Relaxed point defects in V4C (I41/amd)

Each is one defect in a periodic cell, named by the atoms that it adds and removes. Nearby atoms may have rearranged, and its site needn't be the most stable one. Unless it was free, the lattice is the bulk crystal's, which may come from another functional.

One interstitial C atom (C17V64), relaxed in r2SCAN with the lattice free:
81
Lattice="-6.5572 6.5625 -5.4595 -6.5572 -6.5625 5.4595 -6.5572 6.6081 5.5145" pbc="T T T"
V -5.251 4.652 -3.009
V -7.883 4.91 -2.944
C -9.853 8.21 -2.035
V -9.803 3.617 -1.571
V -9.854 6.23 -1.565
V -6.583 3.633 -1.154
V -6.469 6.297 -1.22
C -6.561 1.651 -0.69
V -8.532 1.626 -0.193
V -1.977 1.622 -0.217
V -11.121 1.676 -0.225
V -4.583 1.672 -0.222
V -11.15 8.234 -0.193
V -8.541 8.196 -0.192
V -11.14 4.903 0.223
V -8.534 4.953 0.219
C -13.118 4.924 0.692
C -6.548 4.96 0.663
C -13.127 11.485 0.694
V -13.026 0.278 1.222
V -6.544 0.348 1.153
V -13.14 2.941 1.156
V -6.594 2.967 1.166
V -13.098 6.902 1.18
V -13.204 9.496 1.159
V -10.039 0.312 1.575
V -3.297 0.344 1.566
V -9.813 2.974 1.588
V -3.245 2.958 1.573
V -9.852 6.924 1.595
V -9.785 9.497 1.592
C -9.81 -1.712 1.981
C -3.295 -1.635 2.037
C -9.829 4.954 2.067
V -5.267 -1.656 2.523
V -7.871 -1.596 2.513
V -11.81 4.95 2.54
V -5.254 4.928 2.53
V -14.415 4.959 2.532
V -7.846 5.007 2.527
C -11.739 0.006 2.731
V -7.871 1.608 2.948
V -14.44 1.664 2.946
V -5.267 1.668 2.938
V -11.808 1.923 3.011
V -14.415 8.223 2.984
V -11.81 8.233 2.977
C -9.829 8.229 3.449
C -9.81 1.724 3.481
C -16.386 8.244 3.454
V -9.813 -2.962 3.873
V -10.039 -0.299 3.886
V -16.377 3.626 3.894
V -9.785 3.686 3.925
V -16.407 6.254 3.907
V -9.852 6.259 3.921
V -6.594 -2.954 4.296
V -6.544 -0.336 4.309
V -6.582 3.621 4.303
V -6.526 6.249 4.331
V -13.098 6.281 4.336
V -13.204 3.687 4.358
C -6.549 -4.948 4.799
C -6.568 1.639 4.779
C -13.127 1.698 4.823
V -8.539 1.628 5.285
V -11.153 1.76 5.334
V -17.71 4.86 5.642
V -11.121 -1.664 5.687
V -8.532 -1.613 5.654
V -11.15 4.949 5.709
V -15.096 4.993 5.691
V -8.541 4.987 5.708
C -13.125 4.982 6.197
V -13.083 0.372 6.645
V -13.14 2.999 6.673
V -9.85 0.366 7.069
V -9.82 2.994 7.082
C -9.829 -1.623 7.522
V -14.403 1.613 8.449
V -11.811 1.693 8.446
